Relaxed structures from a DFT study of these cases:
- rutile TiO2 with 2 Bi for Ti and 1 O vacancy in 12 formula units; lowest arrangement found, stress-free
- anatase TiO2 with 2 Bi for Ti and 1 O vacancy in 12 formula units; lowest arrangement found, stress-free
- α-PbO2-type TiO2 with 2 Bi for Ti and 1 O vacancy in 12 formula units; lowest arrangement found, stress-free

They can include metastable forms, forms that only their symmetry keeps from distorting, and reference structures, such as a clean host or a free molecule. Many lattices were held, and may come from another functional. Learned potentials proposed many of the starting structures, and made any amorphous part.

A crystal, started in the rutile structure (Bi2Ti10O23), loosely relaxed in PBEsol with the lattice free:
{"group": "Pm", "cell": {"a": 6.796, "b": 6.337, "c": 9.319, "beta": 94.01}, "sites": [["Bi", "1a", 0.4591, 0, 0.1495], ["Bi", "1b", 0.0792, 0.5, 0.8527], ["O", "1a", 0.1368, 0, 0.1762], ["O", "1a", 0.1644, 0, 0.8705], ["O", "1a", 0.1811, 0, 0.5], ["O", "1a", 0.7828, 0, 0.1786], ["O", "1a", 0.7931, 0, 0.8153], ["O", "1a", 0.8026, 0, 0.5067], ["O", "1b", 0.2638, 0.5, 0.1758], ["O", "1b", 0.3155, 0.5, 0.4963], ["O", "1b", 0.6775, 0.5, 0.1826], ["O", "1b", 0.7111, 0.5, 0.4896], ["O", "1b", 0.747, 0.5, 0.7914], ["O", "2c", 0.0367, 0.2951, 0.6547], ["O", "2c", 0.4773, 0.2042, 0.3471], ["O", "2c", 0.4921, 0.1994, 0.6564], ["O", "2c", 0.5085, 0.2509, 0.9424], ["O", "2c", 0.9253, 0.3058, 0.0191], ["O", "2c", 0.9913, 0.3044, 0.3425], ["Ti", "1a", 0.4448, 0, 0.4953], ["Ti", "1a", 0.5274, 0, 0.8116], ["Ti", "1a", 0.9517, 0, 0.3348], ["Ti", "1a", 0.9815, 0, 0.0054], ["Ti", "1a", 0.9857, 0, 0.6585], ["Ti", "1b", 0.0468, 0.5, 0.5059], ["Ti", "1b", 0.477, 0.5, 0.3113], ["Ti", "1b", 0.5609, 0.5, 0.6292], ["Ti", "1b", 0.6499, 0.5, 0.9775], ["Ti", "1b", 0.9928, 0.5, 0.1926]]}

A crystal, started in the rutile structure (Bi2Ti10O23), relaxed in PBEsol with the lattice free:
{"group": "Pm", "cell": {"a": 6.843, "b": 6.346, "c": 9.446, "beta": 96.4}, "sites": [["Bi", "1a", 0.9376, 0, 0.1503], ["Bi", "1b", 0.5599, 0.5, 0.8472], ["O", "1a", 0.2538, 0, 0.2037], ["O", "1a", 0.2915, 0, 0.5129], ["O", "1a", 0.3259, 0, 0.8154], ["O", "1a", 0.6813, 0, 0.4984], ["O", "1a", 0.7344, 0, 0.8202], ["O", "1b", 0.1677, 0.5, 0.1689], ["O", "1b", 0.1882, 0.5, 0.4935], ["O", "1b", 0.2327, 0.5, 0.8077], ["O", "1b", 0.7711, 0.5, 0.1869], ["O", "1b", 0.7996, 0.5, 0.5071], ["O", "1b", 0.8785, 0.5, 0.8265], ["O", "2c", 0.0061, 0.1953, 0.6545], ["O", "2c", 0.0799, 0.1904, 0.9712], ["O", "2c", 0.477, 0.2558, 0.0552], ["O", "2c", 0.4858, 0.3015, 0.3452], ["O", "2c", 0.5211, 0.2965, 0.6546], ["O", "2c", 0.9686, 0.2037, 0.3464], ["Ti", "1a", 0.3442, 0, 0.0179], ["Ti", "1a", 0.4351, 0, 0.3737], ["Ti", "1a", 0.5076, 0, 0.6867], ["Ti", "1a", 0.9485, 0, 0.4923], ["Ti", "1a", 0.9964, 0, 0.8037], ["Ti", "1b", 0.0121, 0.5, 0.3138], ["Ti", "1b", 0.0293, 0.5, 0.6362], ["Ti", "1b", 0.0894, 0.5, 0.956], ["Ti", "1b", 0.5079, 0.5, 0.1899], ["Ti", "1b", 0.5321, 0.5, 0.5037]]}

A crystal, started in the rutile structure (Bi2Ti10O23), relaxed in r2SCAN+rVV10 with the lattice free:
{"group": "Pm", "cell": {"a": 6.794, "b": 6.339, "c": 9.455, "beta": 96.07}, "sites": [["Bi", "1a", 0.9299, 0, 0.1501], ["Bi", "1b", 0.5621, 0.5, 0.8472], ["O", "1a", 0.2494, 0, 0.2038], ["O", "1a", 0.2893, 0, 0.512], ["O", "1a", 0.3234, 0, 0.8161], ["O", "1a", 0.6807, 0, 0.4996], ["O", "1a", 0.7326, 0, 0.8211], ["O", "1b", 0.1739, 0.5, 0.1697], ["O", "1b", 0.1924, 0.5, 0.4932], ["O", "1b", 0.2338, 0.5, 0.8094], ["O", "1b", 0.7752, 0.5, 0.1818], ["O", "1b", 0.8007, 0.5, 0.5062], ["O", "1b", 0.8791, 0.5, 0.823], ["O", "2c", 0.006, 0.1953, 0.6544], ["O", "2c", 0.0758, 0.1914, 0.9725], ["O", "2c", 0.4796, 0.253, 0.0562], ["O", "2c", 0.4886, 0.3009, 0.3449], ["O", "2c", 0.5211, 0.2971, 0.6557], ["O", "2c", 0.9675, 0.204, 0.3454], ["Ti", "1a", 0.344, 0, 0.0193], ["Ti", "1a", 0.4337, 0, 0.3722], ["Ti", "1a", 0.5077, 0, 0.6863], ["Ti", "1a", 0.95, 0, 0.4922], ["Ti", "1a", 0.9974, 0, 0.8041], ["Ti", "1b", 0.0136, 0.5, 0.3138], ["Ti", "1b", 0.0293, 0.5, 0.6367], ["Ti", "1b", 0.0877, 0.5, 0.9568], ["Ti", "1b", 0.5094, 0.5, 0.1898], ["Ti", "1b", 0.5298, 0.5, 0.5041]]}

A crystal, started in the rutile structure (2 Bi, 23 O and 10 Ti atoms), relaxed in LDA with the lattice free:
35
Lattice="4.416 4.4935 -0.0198 4.6593 -4.7435 0.3338 -0.2922 0.3397 -9.3374" pbc="T T T"
O 1.363 1.325 -9.079
O 3.076 3.033 -9.087
Ti 4.507 4.347 -8.939
Bi 2.625 -2.148 -7.75
O 5.254 -1.045 -7.452
O 3.423 0.97 -7.518
Ti 1.92 2.445 -7.512
O 5.278 3.646 -7.505
O 8.173 0.518 -7.413
Ti 4.47 0.123 -6.232
O 2.886 3.282 -6.158
O 5.828 1.373 -6.07
O 1.136 1.544 -6.102
Ti 4.306 4.574 -5.956
O 3.162 -1.255 -5.823
O 3.442 1.137 -4.702
Ti 6.674 2.207 -4.571
O 5.152 3.686 -4.561
O 5.283 -0.738 -4.475
O 7.964 0.829 -4.46
Ti 6.532 -2.1 -4.28
Ti 4.15 0.345 -3.341
O 3.096 -1.275 -3.078
O 5.727 -3.184 -2.974
O 5.745 1.419 -3.027
O 7.472 -1.29 -2.864
Ti 4.357 4.526 -2.947
O 3.339 1.144 -1.824
Ti 2.374 -2.268 -1.614
O 0.799 -0.798 -1.53
O 3.666 -3.557 -1.412
Bi 6.37 -2.194 -1.078
O 3.453 -1.077 -0.426
O 5.656 1.255 -0.281
Ti 3.913 0.702 -0.067

A crystal, started in the columbite structure (Bi2Ti10O23), relaxed in PBEsol with the lattice free:
{"group": "P-1", "cell": {"a": 6.819, "b": 7.031, "c": 8.946, "alpha": 94.86, "beta": 91.73, "gamma": 115.42}, "sites": [["Bi", "2i", 0.2408, 0.2479, 0.5068], ["O", "1g", 0, 0.5, 0.5], ["O", "2i", 0.023, 0.6804, 0.0621], ["O", "2i", 0.0931, 0.9171, 0.3517], ["O", "2i", 0.1469, 0.651, 0.78], ["O", "2i", 0.1605, 0.0373, 0.9116], ["O", "2i", 0.2463, 0.277, 0.1886], ["O", "2i", 0.2914, 0.6737, 0.2904], ["O", "2i", 0.3155, 0.0086, 0.6089], ["O", "2i", 0.3524, 0.369, 0.7482], ["O", "2i", 0.397, 0.6406, 0.0215], ["O", "2i", 0.4319, 0.0315, 0.1553], ["O", "2i", 0.4356, 0.6756, 0.5776], ["Ti", "2i", 0.1109, 0.4508, 0.1342], ["Ti", "2i", 0.118, 0.9599, 0.1475], ["Ti", "2i", 0.2397, 0.748, 0.4784], ["Ti", "2i", 0.4167, 0.652, 0.8156], ["Ti", "2i", 0.4214, 0.1468, 0.8227]]}

A crystal, started in the columbite structure (Bi2Ti10O23), loosely relaxed in r2SCAN+rVV10 with the lattice free:
{"group": "P-1", "cell": {"a": 6.817, "b": 7.034, "c": 8.939, "alpha": 94.67, "beta": 91.8, "gamma": 115.41}, "sites": [["Bi", "2i", 0.2414, 0.2474, 0.5056], ["O", "1g", 0, 0.5, 0.5], ["O", "2i", 0.0222, 0.6796, 0.0624], ["O", "2i", 0.0945, 0.9167, 0.3514], ["O", "2i", 0.1462, 0.6526, 0.779], ["O", "2i", 0.1602, 0.0368, 0.9118], ["O", "2i", 0.2472, 0.2766, 0.1883], ["O", "2i", 0.2921, 0.6726, 0.2907], ["O", "2i", 0.3148, 0.0093, 0.6087], ["O", "2i", 0.35, 0.3686, 0.7473], ["O", "2i", 0.3973, 0.6397, 0.0214], ["O", "2i", 0.4329, 0.0313, 0.1545], ["O", "2i", 0.4369, 0.6779, 0.5778], ["Ti", "2i", 0.1114, 0.4502, 0.1344], ["Ti", "2i", 0.119, 0.9592, 0.1467], ["Ti", "2i", 0.2387, 0.7483, 0.4781], ["Ti", "2i", 0.4151, 0.6513, 0.8151], ["Ti", "2i", 0.4211, 0.1476, 0.8227]]}

A crystal, started in the columbite structure (Bi2Ti10O23), loosely relaxed in LDA with the lattice free:
{"group": "P-1", "cell": {"a": 6.761, "b": 6.974, "c": 8.835, "alpha": 94.51, "beta": 91.76, "gamma": 115.49}, "sites": [["Bi", "2i", 0.2393, 0.2492, 0.5048], ["O", "1g", 0, 0.5, 0.5], ["O", "2i", 0.0226, 0.6792, 0.0629], ["O", "2i", 0.0945, 0.9167, 0.3528], ["O", "2i", 0.1468, 0.654, 0.7783], ["O", "2i", 0.1599, 0.0367, 0.9136], ["O", "2i", 0.2483, 0.2774, 0.1899], ["O", "2i", 0.2925, 0.6736, 0.2906], ["O", "2i", 0.3171, 0.0107, 0.6095], ["O", "2i", 0.3503, 0.3682, 0.7479], ["O", "2i", 0.3955, 0.6389, 0.0218], ["O", "2i", 0.4316, 0.031, 0.1542], ["O", "2i", 0.4363, 0.6763, 0.5784], ["Ti", "2i", 0.1123, 0.4514, 0.1344], ["Ti", "2i", 0.1182, 0.9598, 0.1455], ["Ti", "2i", 0.2394, 0.7502, 0.4792], ["Ti", "2i", 0.416, 0.6514, 0.8142], ["Ti", "2i", 0.4225, 0.1471, 0.8226]]}
